Relaxed structures from a DFT study of an O vacancy near the interface of HfO2/SiO2 on Si(001)

They can include metastable forms and reference structures, such as a clean host or a free molecule. Learned potentials proposed many of the starting structures, and made any amorphous part.

A reaction's end (H7Hf33NO129Si122), relaxed in r2SCAN:
292
Lattice="10.8885 0 0 0 10.8885 0 1.0762 -0.3654 37.9438" pbc="T T T"
O 2.86 2.734 0.133
O 8.322 8.117 0.182
Si 9.469 9.27 0.24
Si 4.042 3.857 0.267
Si 1.598 1.736 0.402
Si 2.011 7.051 0.357
Si 4.109 9.392 0.397
Si 7.519 1.8 0.549
Si 7.206 6.973 0.474
Si 9.19 3.582 0.584
Si 0.249 8.151 1.523
Si 2.834 0.056 1.596
Si 5.683 2.784 1.636
Si 8.495 0.023 1.696
Si 3.04 5.468 1.702
Si 5.64 8.2 1.721
Si 0.108 2.771 1.836
Si 8.315 5.388 1.776
Si 4.278 1.382 2.958
Si 9.79 6.799 2.978
Si 1.536 9.536 2.981
Si 7.04 9.578 3.026
Si 6.935 4.109 3.142
Si 1.569 4.164 3.052
Si 4.351 6.811 3.111
Si 9.791 1.301 3.177
Si 5.636 0.031 4.366
Si 2.934 2.744 4.358
Si 8.357 2.712 4.425
Si 0.221 5.496 4.423
Si 2.919 8.195 4.37
Si 8.408 8.17 4.351
Si 5.655 5.476 4.518
Si 0.265 10.844 4.477
Si 1.613 1.38 5.776
Si 6.987 1.369 5.765
Si 4.258 4.089 5.781
Si 9.741 4.098 5.762
Si 7.064 6.844 5.797
Si 1.573 6.852 5.766
Si 4.29 9.55 5.75
Si 9.739 9.504 5.774
Si 2.957 0.026 7.15
Si 8.367 0.001 7.096
Si 0.221 2.736 7.124
Si 5.642 2.739 7.117
Si 2.916 5.478 7.116
Si 0.208 8.168 7.144
Si 5.664 8.201 7.132
Si 8.403 5.455 7.155
Si 4.322 1.394 8.509
Si 9.719 1.362 8.461
Si 1.574 4.125 8.483
Si 7.002 4.085 8.485
Si 4.29 6.814 8.482
Si 9.755 6.819 8.527
Si 1.567 9.536 8.485
Si 7.033 9.561 8.497
Si 11.056 -0.015 9.823
Si 8.347 2.702 9.838
Si 2.968 2.796 9.832
Si 5.649 5.45 9.847
Si 2.938 8.184 9.847
Si 5.702 0.05 9.862
Si 11.119 5.462 9.878
Si 8.37 8.183 9.867
Si 1.571 1.388 11.06
Si 9.695 4.088 11.154
Si 1.591 6.834 11.247
Si 6.987 6.819 11.208
Si 4.346 9.553 11.162
Si 7.029 1.374 11.307
Si 4.33 4.117 11.277
Si 9.702 9.542 11.264
Si 2.971 0.09 12.39
Si 11.071 2.677 12.403
Si 8.349 5.447 12.536
Si 3 5.533 12.629
Si 5.66 8.2 12.591
Si 11.083 8.179 12.601
Si 8.319 -0.052 12.708
Si 5.695 2.767 12.69
Si 1.531 4.065 13.694
Si 1.663 9.62 13.741
Si 4.284 1.32 13.919
Si 9.787 1.347 13.883
Si 9.671 6.804 13.934
Si 7.05 4.178 14.067
Si 4.314 6.941 14.077
Si 6.97 9.435 14.154
Si 2.629 2.534 15.037
Si 0.552 0.233 15.127
Si 10.936 5.202 15.063
Si 8.761 2.969 15.188
Si 3.253 8.782 15.233
Si 5.083 10.404 15.239
Si 6.114 6.014 15.312
Si 8.008 7.633 15.426
O 1.569 1.422 15.606
O 9.881 4.078 15.685
H 0.845 5.851 16.128
O 3.102 3.358 16.358
O 8.264 2.145 16.514
O 11.139 10.309 16.521
H 5.377 -0.053 16.64
O 2.429 8.682 16.697
O 5.437 5.747 16.804
O 8.633 7.859 16.968
Si 1.193 9.414 17.504
O 6.575 3.622 17.721
Si 2.673 3.43 17.918
Si 7.922 2.744 17.982
O 10.079 5.906 17.991
O 1.153 4.029 18.081
Si 5.46 4.733 18.064
O 11.064 8.321 18.127
Si 9.682 7.466 18.168
O 9.296 3.472 18.484
O 3.939 4.306 18.492
H 5.501 8.088 18.496
O 2.758 1.954 18.566
Si 10.566 4.501 18.656
O 1.907 10.315 18.659
O 7.419 1.626 19.006
H 4.192 8.93 18.999
O 6.06 5.529 19.329
N 4.86 8.212 19.275
H 4.346 7.34 19.37
Si 2.091 0.82 19.505
O 8.952 7.711 19.619
O 0.617 1.387 19.893
O 6.721 10.168 19.99
O 10.76 4.749 20.227
Si 7.569 0.631 20.267
O 9.175 0.359 20.376
O 2.96 0.572 20.836
Si 6.407 5.16 20.867
Si 10.43 1.096 21.046
O 7.849 4.511 21.141
Si 9.161 7.998 21.212
Hf 5.94 8.816 21.206
O 5.278 4.126 21.436
O 6.342 6.64 21.544
O 10.34 8.96 21.559
O 7.137 1.27 21.674
O 3.29 5.775 21.663
Hf 9.748 4.498 21.85
O 10.068 2.454 21.924
O 4.159 8.247 22.042
O 7.805 8.563 21.999
O 2.84 3.147 22.149
O 9.313 6.598 22.078
O 1.559 7.701 22.135
Si 3.888 4.358 22.198
O 11.056 0.292 22.308
Si 3.007 7.173 22.424
O 5.331 10.339 22.532
Hf 3.165 1.016 22.774
Hf 0.676 9.236 23.106
O 11.317 4.85 23.156
Hf 7.563 6.655 23.337
O 2.552 9.97 23.29
Hf 6.563 0.853 23.52
O 4.895 1.98 23.577
O 1.607 1.809 23.733
O 6.476 5.007 23.825
O 3.837 4.589 23.852
Hf 10.443 1.537 23.955
O 8.423 1.982 24.023
O 8.871 4.87 23.953
O 3.318 7.166 24.087
O 5.877 7.598 24.102
Hf 4.455 9.186 24.097
Hf 1.845 3.821 24.182
O 11.464 7.825 24.646
Hf 10.427 6.038 24.747
O 10.629 10.589 24.714
O 8.726 7.457 24.794
O 6.241 10.133 24.85
O 3.733 0.335 25.041
Hf 7.514 3.603 25.01
Hf 5.041 5.907 25.004
O 11.001 3.069 25.253
O 6.575 1.66 25.533
O 1.368 5.472 25.494
Hf 4.539 2.197 25.711
O 2.716 3.011 25.907
O 5.591 4 25.934
Hf 2.156 7.312 26.01
O 3.708 8.774 26.009
O 6.702 6.256 26.341
O 3.759 6.016 26.523
O 8.601 9.764 26.52
O 9.775 5.989 26.617
Hf 6.817 -0.248 26.728
O 1.452 0.77 26.83
Hf 8.291 7.581 26.788
Hf 10.522 10.415 26.776
O 7.994 3.744 26.908
O 1.273 9.111 26.862
Hf 3.02 10.468 26.885
O 9.924 1.446 27.022
Hf 0.938 2.711 27.158
O 4.686 0.884 27.344
O 6.481 8.819 27.546
Hf 6.509 4.903 27.903
O 9.966 7.936 28.024
O 1.95 6.905 28.079
O 7.261 1.118 28.176
O 10.384 3.902 28.201
O 2.234 3.79 28.324
Hf 8.872 2.479 28.369
O 4.9 3.662 28.463
Hf 3.378 5.469 28.5
O 8.019 6.16 28.565
Hf 9.95 5.844 28.753
O 5.224 6.385 28.856
O 2.771 9.719 28.851
O 10.618 10.33 28.863
Hf 0.831 8.505 28.968
Hf 5.593 1.861 29.198
O 0.924 1.858 29.341
O 7.297 3.451 29.402
Hf 5.759 8.331 29.38
O 5.401 10.485 29.663
O 3.721 1.501 29.894
O 11.066 6.93 30.112
Hf 2.353 2.964 30.199
O 9.275 1.868 30.268
O 2.9 5.106 30.387
O 7.376 8.214 30.358
Hf 3.59 10.357 30.511
Hf 10.895 0.482 30.575
O 9.534 4.654 30.74
O 4.395 8.467 30.881
O 0.926 9.356 30.875
O 5.849 2.486 31.235
Hf 7.925 3.232 31.388
O 1.939 0.852 31.602
O 1.051 3.678 31.656
Si 7.708 8.4 31.928
Si 10.574 4.496 31.958
O 3.5 3.372 32.07
O 7.067 4.916 32.069
Hf 11.162 7.86 32.126
O 9.169 7.836 32.189
O 9.88 0.08 32.27
O 2.39 7.204 32.254
O 7.459 9.944 32.315
Si 4.829 2.587 32.508
Hf 2.511 5.176 32.458
O 7.81 1.699 32.628
O 11.231 5.808 32.62
O 6.498 7.58 32.741
O 3.2 9.829 32.694
Si 8.409 0.238 32.918
O 4.253 1.107 32.887
O 4.72 5.936 32.94
Hf 4.051 7.947 32.946
Si 2.739 0.467 32.989
O 9.756 3.586 33.064
Si 6.37 5.929 33.081
O 5.44 3.305 33.84
O 11.193 8.713 33.918
O 1.918 0.772 34.311
O 2.432 5.194 34.422
O 8.265 0.06 34.544
O 7.183 5.831 34.496
Si 9.977 3.435 34.722
O 3.412 7.615 34.809
O 11.502 2.879 35.066
O 9.253 7.463 35.233
O 3.483 2.533 35.325
O 8.782 2.509 35.257
O 9.633 4.91 35.278
Si 10.751 8.135 35.349
Si 1.951 1.952 35.433
Si 5.11 2.789 35.366
Si 2.438 6.453 35.433
O 6.194 1.562 35.52
Si 8.48 6.057 35.46
Si 7.808 1.237 35.551
O 11.819 6.981 35.728
O 5.439 3.802 36.607
O 10.801 9.224 36.588
O 1.859 1.266 36.901
O 2.868 5.888 36.9
O 7.858 5.995 36.962
O 8.154 0.777 37.054
H 5.834 9.6 37.13
H 10.756 3.642 37.202
O 4.102 7.892 37.868

A reaction's end (H7Hf33NO129Si122), relaxed in r2SCAN:
292
Lattice="10.8885 0 0 0 10.8885 0 1.0762 -0.3654 37.9438" pbc="T T T"
O 2.867 2.773 0.125
O 8.33 8.155 0.173
Si 9.478 9.307 0.236
Si 4.051 3.894 0.262
Si 1.609 1.772 0.405
Si 2.024 7.089 0.357
Si 4.121 9.429 0.398
Si 7.217 7.009 0.475
Si 7.53 1.838 0.551
Si 9.202 3.622 0.584
Si 0.262 8.193 1.52
Si 2.848 0.095 1.598
Si 5.695 2.827 1.633
Si 8.509 0.063 1.695
Si 3.053 5.507 1.701
Si 5.653 8.239 1.724
Si 0.121 2.811 1.839
Si 8.331 5.43 1.778
Si 4.292 1.426 2.959
Si 9.806 6.844 2.978
Si 1.547 9.578 2.981
Si 7.055 9.62 3.027
Si 1.582 4.207 3.053
Si 6.946 4.154 3.141
Si 4.362 6.85 3.113
Si 9.802 1.343 3.18
Si 5.653 0.078 4.367
Si 2.951 2.79 4.361
Si 8.367 2.759 4.426
Si 0.237 5.543 4.424
Si 2.932 8.24 4.37
Si 8.429 8.219 4.351
Si 0.278 -0.001 4.48
Si 5.667 5.518 4.522
Si 4.306 9.597 5.747
Si 1.628 1.425 5.775
Si 6.999 1.418 5.771
Si 4.273 4.131 5.792
Si 9.754 4.147 5.76
Si 1.589 6.9 5.77
Si 7.082 6.893 5.789
Si 9.754 9.553 5.786
Si 2.974 0.073 7.148
Si 8.385 0.062 7.105
Si 0.237 2.787 7.117
Si 5.652 2.777 7.137
Si 2.937 5.531 7.123
Si 5.694 8.257 7.122
Si 8.41 5.503 7.151
Si 0.226 8.214 7.154
Si 4.326 1.429 8.532
Si 9.739 1.428 8.471
Si 7.018 4.134 8.492
Si 1.584 4.175 8.477
Si 4.337 6.868 8.472
Si 9.754 6.868 8.526
Si 1.593 9.586 8.489
Si 7.042 9.628 8.502
Si 11.083 0.046 9.82
Si 2.968 2.848 9.837
Si 3 8.243 9.829
Si 5.712 0.093 9.9
Si 8.366 2.767 9.858
Si 5.676 5.501 9.857
Si 11.111 5.497 9.864
Si 8.382 8.255 9.862
Si 1.574 1.448 11.083
Si 9.703 4.15 11.199
Si 1.632 6.872 11.155
Si 7.02 6.883 11.207
Si 4.374 9.581 11.226
Si 7.04 1.448 11.326
Si 4.343 4.158 11.274
Si 9.724 9.612 11.253
Si 3.009 0.181 12.41
Si 11.04 2.696 12.452
Si 11.205 8.265 12.489
Si 2.947 5.543 12.576
Si 8.404 5.583 12.569
Si 8.335 0.016 12.713
Si 5.73 2.873 12.723
Si 5.674 8.166 12.658
Si 1.535 4.065 13.712
Si 1.664 9.718 13.717
Si 9.911 6.914 13.862
Si 4.327 1.398 13.957
Si 9.722 1.423 13.983
Si 7.012 4.407 14.079
Si 4.173 6.926 14.067
Si 7.013 9.48 14.14
Si 2.616 2.542 15.082
Si 10.981 5.233 15.09
Si 0.51 0.235 15.164
Si 8.653 3.14 15.2
H 7.614 6.649 15.247
Si 3.239 8.824 15.184
Si 5.098 10.431 15.227
Si 8.419 7.9 15.351
O 1.564 1.402 15.607
Si 5.625 5.86 15.581
O 9.844 4.179 15.696
H 0.868 5.845 16.192
O 2.957 3.37 16.436
H 5.873 8.13 16.398
O 7.982 2.418 16.506
O 11.154 10.263 16.55
H 5.38 -0.069 16.641
O 2.44 8.664 16.638
O 5.304 4.7 16.687
N 5.739 7.179 16.708
O 8.825 8.029 16.96
Si 1.235 9.344 17.5
H 6.23 7.033 17.581
Si 2.505 3.34 17.983
O 9.964 5.875 18.012
Si 7.844 2.6 18.102
O 0.994 3.943 18.111
Si 9.744 7.47 18.189
O 11.18 8.207 18.16
Si 5.284 4.364 18.256
O 2.584 1.829 18.522
O 6.367 3.178 18.454
O 9.179 3.426 18.561
O 3.742 4.12 18.723
Si 10.44 4.467 18.682
O 1.914 10.195 18.695
O 7.759 1.176 18.829
O 5.922 5.488 19.258
Si 2.001 0.704 19.506
O 8.996 7.737 19.634
O 11.373 1.196 19.865
O 6.668 9.967 19.972
Si 7.558 0.426 20.24
O 10.693 4.739 20.244
O 9.105 0.117 20.658
Si 6.377 5.128 20.791
O 2.877 0.562 20.851
Si 10.389 0.964 21.101
O 7.818 4.481 21.094
Si 9.191 7.958 21.236
Hf 5.984 8.729 21.319
O 5.264 4.112 21.43
O 6.985 1.209 21.532
O 6.373 6.608 21.478
O 10.362 8.908 21.629
O 3.241 5.721 21.669
O 10.048 2.37 21.915
Hf 9.701 4.417 21.851
O 4.126 8.191 21.872
O 9.31 6.537 22.071
O 7.846 8.519 22.066
O 2.817 3.115 22.16
Si 3.87 4.324 22.189
O 1.535 7.649 22.175
O 11.129 0.256 22.358
Si 3.003 7.146 22.378
O 5.393 10.234 22.551
Hf 3.102 1.005 22.765
Hf 0.696 9.198 23.145
O 11.282 4.786 23.155
Hf 7.577 6.601 23.324
O 2.594 9.918 23.286
Hf 6.559 0.84 23.457
O 4.87 1.916 23.54
O 1.591 1.798 23.772
O 6.459 4.975 23.815
O 3.836 4.554 23.851
Hf 10.437 1.514 23.978
O 8.398 1.947 23.963
O 8.852 4.835 23.952
O 5.873 7.588 24.013
O 3.346 7.171 24.051
Hf 4.438 9.175 24.122
Hf 1.836 3.81 24.186
Hf 10.423 6.006 24.738
O 11.455 7.802 24.682
O 10.629 10.573 24.739
O 8.722 7.421 24.778
O 6.217 10.144 24.855
Hf 7.49 3.573 25.004
Hf 5.031 5.897 24.978
O 3.704 0.313 25.055
O 10.982 3.054 25.268
O 6.563 1.659 25.495
O 1.373 5.457 25.476
Hf 4.526 2.176 25.687
O 2.708 2.995 25.914
O 5.579 3.988 25.931
Hf 2.157 7.295 26.017
O 3.714 8.754 26.025
O 6.686 6.264 26.315
O 3.758 5.999 26.508
O 8.596 9.749 26.504
O 9.778 5.977 26.609
Hf 6.819 -0.25 26.718
Hf 8.292 7.571 26.773
Hf 10.515 10.393 26.795
O 1.445 0.756 26.851
O 7.986 3.741 26.893
O 1.283 9.105 26.868
Hf 3.016 10.46 26.898
O 9.911 1.427 27.025
Hf 0.936 2.697 27.168
O 4.681 0.895 27.336
O 6.478 8.824 27.54
Hf 6.503 4.907 27.885
O 9.975 7.939 28.002
O 1.948 6.892 28.073
O 7.25 1.128 28.16
O 10.377 3.899 28.198
O 2.228 3.788 28.326
Hf 8.866 2.478 28.365
O 4.895 3.681 28.469
Hf 3.386 5.458 28.5
O 8.018 6.167 28.54
Hf 9.949 5.843 28.746
O 5.225 6.393 28.843
O 2.773 9.71 28.863
O 10.613 10.321 28.875
Hf 0.836 8.501 28.974
Hf 5.587 1.87 29.19
O 0.918 1.859 29.345
O 7.295 3.46 29.391
Hf 5.761 8.336 29.376
O 5.402 10.495 29.657
O 3.718 1.506 29.888
O 11.061 6.931 30.105
Hf 2.348 2.967 30.204
O 9.267 1.868 30.262
O 2.9 5.109 30.384
O 7.379 8.221 30.354
Hf 3.597 10.364 30.517
Hf 10.892 0.483 30.582
O 9.534 4.66 30.732
O 4.404 8.476 30.882
O 0.924 9.357 30.88
O 5.845 2.498 31.227
Hf 7.921 3.241 31.383
O 1.938 0.858 31.603
O 1.049 3.685 31.655
Si 7.709 8.408 31.926
Si 10.571 4.505 31.953
O 3.498 3.378 32.07
O 7.069 4.925 32.067
Hf 11.162 7.866 32.132
O 2.394 7.209 32.25
O 9.17 7.844 32.186
O 9.877 0.094 32.276
O 7.46 9.952 32.314
Si 4.83 2.595 32.505
Hf 2.511 5.183 32.462
O 7.804 1.709 32.622
O 11.232 5.815 32.616
O 6.499 7.588 32.738
O 3.202 9.837 32.693
Si 8.404 0.249 32.922
O 4.257 1.113 32.877
O 4.723 5.943 32.942
Hf 4.055 7.953 32.946
Si 2.741 0.475 32.991
O 9.751 3.599 33.059
Si 6.374 5.938 33.083
O 5.444 3.315 33.834
O 11.196 8.729 33.915
O 1.925 0.785 34.314
O 2.432 5.214 34.424
O 8.257 0.078 34.546
O 7.188 5.844 34.496
Si 9.977 3.451 34.72
O 3.413 7.633 34.805
O 11.504 2.893 35.057
O 8.781 2.527 35.249
O 9.257 7.482 35.227
O 3.485 2.554 35.316
O 9.637 4.928 35.272
Si 10.753 8.157 35.35
Si 1.954 1.971 35.434
Si 5.112 2.811 35.366
Si 2.44 6.473 35.436
O 6.194 1.582 35.523
Si 8.485 6.076 35.461
Si 7.808 1.257 35.556
O 11.821 7.001 35.727
O 5.442 3.832 36.597
O 10.809 9.252 36.58
O 1.866 1.294 36.904
O 2.876 5.92 36.902
O 7.868 6.022 36.964
O 8.161 0.806 37.058
H 5.847 9.636 37.132
H 10.768 3.68 37.2
O 4.116 7.928 37.861

A reaction's end (H7Hf33NO129Si122), relaxed in r2SCAN:
292
Lattice="10.8885 0 0 0 10.8885 0 1.0762 -0.3654 37.9438" pbc="T T T"
O 2.861 2.734 0.133
O 8.323 8.117 0.182
Si 9.469 9.27 0.239
Si 4.043 3.857 0.267
Si 1.599 1.736 0.402
Si 2.012 7.05 0.357
Si 4.109 9.392 0.397
Si 7.52 1.799 0.549
Si 7.206 6.973 0.474
Si 9.19 3.582 0.584
Si 0.25 8.15 1.523
Si 2.834 0.055 1.596
Si 5.684 2.784 1.636
Si 8.495 0.023 1.696
Si 3.04 5.467 1.702
Si 5.64 8.2 1.721
Si 0.109 2.77 1.836
Si 8.316 5.388 1.776
Si 4.279 1.382 2.958
Si 9.79 6.798 2.978
Si 1.537 9.535 2.981
Si 7.041 9.577 3.026
Si 6.936 4.109 3.142
Si 1.569 4.164 3.052
Si 4.351 6.811 3.111
Si 9.792 1.3 3.177
Si 5.636 0.031 4.366
Si 2.935 2.743 4.358
Si 8.358 2.711 4.425
Si 0.221 5.495 4.423
Si 2.92 8.195 4.37
Si 8.408 8.17 4.351
Si 5.656 5.476 4.518
Si 0.265 10.843 4.477
Si 1.614 1.379 5.776
Si 6.988 1.368 5.765
Si 4.258 4.089 5.781
Si 9.742 4.097 5.762
Si 7.065 6.844 5.797
Si 1.573 6.852 5.766
Si 4.291 9.549 5.75
Si 9.739 9.504 5.774
Si 2.958 0.025 7.15
Si 8.367 0 7.096
Si 0.222 2.736 7.124
Si 5.643 2.738 7.117
Si 2.917 5.477 7.116
Si 0.208 8.168 7.144
Si 5.664 8.2 7.132
Si 8.403 5.454 7.155
Si 4.323 1.393 8.509
Si 9.72 1.362 8.461
Si 1.574 4.125 8.483
Si 7.003 4.085 8.485
Si 4.291 6.814 8.482
Si 9.756 6.818 8.527
Si 1.568 9.535 8.485
Si 7.033 9.56 8.498
Si 11.057 -0.016 9.823
Si 8.347 2.701 9.838
Si 2.969 2.795 9.832
Si 5.65 5.449 9.847
Si 2.939 8.184 9.847
Si 5.702 0.049 9.862
Si 11.12 5.461 9.878
Si 8.371 8.183 9.867
Si 1.571 1.387 11.059
Si 9.695 4.087 11.154
Si 1.592 6.833 11.247
Si 6.988 6.818 11.208
Si 4.346 9.552 11.163
Si 7.029 1.374 11.307
Si 4.33 4.116 11.278
Si 9.702 9.541 11.264
Si 2.971 0.089 12.39
Si 11.071 2.676 12.403
Si 8.349 5.446 12.536
Si 3 5.532 12.629
Si 5.66 8.199 12.591
Si 11.084 8.178 12.602
Si 8.32 -0.053 12.708
Si 5.696 2.766 12.691
Si 1.531 4.064 13.694
Si 1.663 9.619 13.741
Si 4.284 1.319 13.919
Si 9.787 1.346 13.883
Si 9.672 6.803 13.934
Si 7.051 4.178 14.067
Si 4.314 6.941 14.077
Si 6.971 9.435 14.154
Si 2.629 2.534 15.037
Si 0.553 0.232 15.127
Si 10.937 5.202 15.063
Si 8.762 2.968 15.188
Si 3.253 8.781 15.233
Si 5.084 10.404 15.239
Si 6.114 6.013 15.312
Si 8.008 7.632 15.426
O 1.57 1.421 15.607
O 9.882 4.077 15.685
H 0.846 5.85 16.129
O 3.102 3.357 16.358
O 8.265 2.144 16.514
O 11.14 10.308 16.521
H 5.377 -0.054 16.64
O 2.429 8.681 16.698
O 5.438 5.747 16.805
O 8.633 7.858 16.968
Si 1.194 9.414 17.504
O 6.575 3.62 17.72
Si 2.674 3.43 17.918
Si 7.922 2.743 17.982
O 10.079 5.905 17.99
O 1.154 4.029 18.081
Si 5.461 4.732 18.064
O 11.064 8.32 18.127
Si 9.683 7.465 18.167
O 9.296 3.471 18.484
O 3.94 4.305 18.492
H 5.508 8.066 18.499
O 2.758 1.954 18.566
Si 10.567 4.5 18.655
O 1.907 10.315 18.659
O 7.42 1.625 19.005
H 4.207 8.931 18.984
O 6.062 5.527 19.329
N 4.865 8.207 19.273
H 4.337 7.344 19.374
Si 2.091 0.819 19.505
O 8.953 7.71 19.618
O 0.617 1.386 19.893
O 6.722 10.168 19.989
O 10.76 4.749 20.227
Si 7.569 0.63 20.266
O 9.176 0.358 20.376
O 2.96 0.572 20.836
Si 6.408 5.159 20.867
Si 10.431 1.096 21.046
O 7.85 4.51 21.142
Si 9.162 7.998 21.212
Hf 5.941 8.815 21.206
O 5.279 4.125 21.436
O 6.342 6.639 21.543
O 10.341 8.96 21.558
O 7.137 1.269 21.674
O 3.291 5.775 21.662
Hf 9.749 4.497 21.85
O 10.069 2.453 21.924
O 4.16 8.247 22.041
O 7.806 8.562 21.999
O 2.84 3.146 22.148
O 9.314 6.597 22.078
O 1.56 7.7 22.134
Si 3.888 4.357 22.198
O 11.056 0.292 22.308
Si 3.008 7.172 22.424
O 5.331 10.338 22.532
Hf 3.165 1.016 22.774
Hf 0.677 9.235 23.106
O 11.318 4.85 23.156
Hf 7.564 6.655 23.336
O 2.553 9.969 23.29
Hf 6.563 0.853 23.52
O 4.895 1.979 23.577
O 1.607 1.808 23.733
O 6.477 5.006 23.824
O 3.838 4.589 23.852
Hf 10.444 1.537 23.955
O 8.423 1.981 24.023
O 8.872 4.869 23.953
O 3.319 7.165 24.086
O 5.877 7.598 24.101
Hf 4.455 9.185 24.096
Hf 1.846 3.82 24.182
O 11.464 7.824 24.646
Hf 10.428 6.038 24.747
O 10.63 10.589 24.714
O 8.726 7.457 24.794
O 6.242 10.133 24.85
O 3.733 0.334 25.041
Hf 7.515 3.603 25.009
Hf 5.041 5.907 25.004
O 11.002 3.069 25.252
O 6.575 1.659 25.533
O 1.368 5.472 25.494
Hf 4.54 2.197 25.711
O 2.716 3.011 25.907
O 5.592 4 25.934
Hf 2.156 7.312 26.01
O 3.708 8.774 26.009
O 6.703 6.256 26.341
O 3.76 6.015 26.523
O 8.602 9.763 26.519
O 9.775 5.989 26.617
Hf 6.818 -0.249 26.728
O 1.453 0.77 26.83
Hf 8.291 7.58 26.788
Hf 10.522 10.415 26.776
O 7.994 3.744 26.907
O 1.274 9.111 26.862
Hf 3.021 10.468 26.884
O 9.925 1.446 27.022
Hf 0.939 2.71 27.157
O 4.686 0.883 27.344
O 6.482 8.819 27.546
Hf 6.509 4.903 27.902
O 9.967 7.936 28.024
O 1.95 6.905 28.079
O 7.262 1.117 28.176
O 10.384 3.902 28.201
O 2.234 3.79 28.324
Hf 8.873 2.479 28.369
O 4.901 3.661 28.463
Hf 3.378 5.469 28.5
O 8.019 6.159 28.565
Hf 9.95 5.844 28.753
O 5.224 6.384 28.855
O 2.772 9.718 28.85
O 10.618 10.329 28.863
Hf 0.831 8.505 28.968
Hf 5.593 1.861 29.197
O 0.925 1.858 29.341
O 7.297 3.45 29.401
Hf 5.759 8.33 29.38
O 5.401 10.485 29.663
O 3.722 1.5 29.894
O 11.066 6.93 30.112
Hf 2.354 2.964 30.199
O 9.275 1.867 30.267
O 2.9 5.106 30.386
O 7.377 8.214 30.357
Hf 3.59 10.357 30.511
Hf 10.895 0.482 30.575
O 9.535 4.653 30.74
O 4.396 8.466 30.881
O 0.927 9.356 30.875
O 5.849 2.486 31.235
Hf 7.925 3.232 31.388
O 1.939 0.852 31.602
O 1.052 3.678 31.655
Si 7.708 8.399 31.927
Si 10.574 4.496 31.957
O 3.501 3.372 32.069
O 7.067 4.915 32.068
Hf 11.162 7.859 32.125
O 9.169 7.836 32.189
O 9.88 0.08 32.27
O 2.391 7.203 32.254
O 7.459 9.944 32.315
Si 4.829 2.587 32.507
Hf 2.511 5.175 32.458
O 7.811 1.699 32.628
O 11.232 5.807 32.62
O 6.498 7.58 32.741
O 3.201 9.829 32.695
Si 8.409 0.237 32.918
O 4.254 1.107 32.887
O 4.721 5.936 32.94
Hf 4.052 7.946 32.946
Si 2.74 0.467 32.989
O 9.756 3.586 33.064
Si 6.371 5.929 33.081
O 5.441 3.304 33.84
O 11.193 8.713 33.918
O 1.919 0.772 34.311
O 2.432 5.194 34.422
O 8.265 0.06 34.544
O 7.183 5.83 34.496
Si 9.977 3.435 34.722
O 3.412 7.615 34.809
O 11.503 2.879 35.066
O 9.254 7.463 35.233
O 3.483 2.533 35.325
O 8.783 2.508 35.257
O 9.634 4.91 35.278
Si 10.751 8.135 35.348
Si 1.951 1.952 35.434
Si 5.111 2.789 35.366
Si 2.438 6.452 35.433
O 6.195 1.562 35.52
Si 8.48 6.056 35.46
Si 7.809 1.236 35.551
O 11.82 6.981 35.728
O 5.439 3.801 36.607
O 10.802 9.224 36.588
O 1.859 1.266 36.901
O 2.868 5.888 36.9
O 7.859 5.995 36.962
O 8.154 0.776 37.054
H 5.834 9.599 37.13
H 10.757 3.642 37.202
O 4.103 7.891 37.868
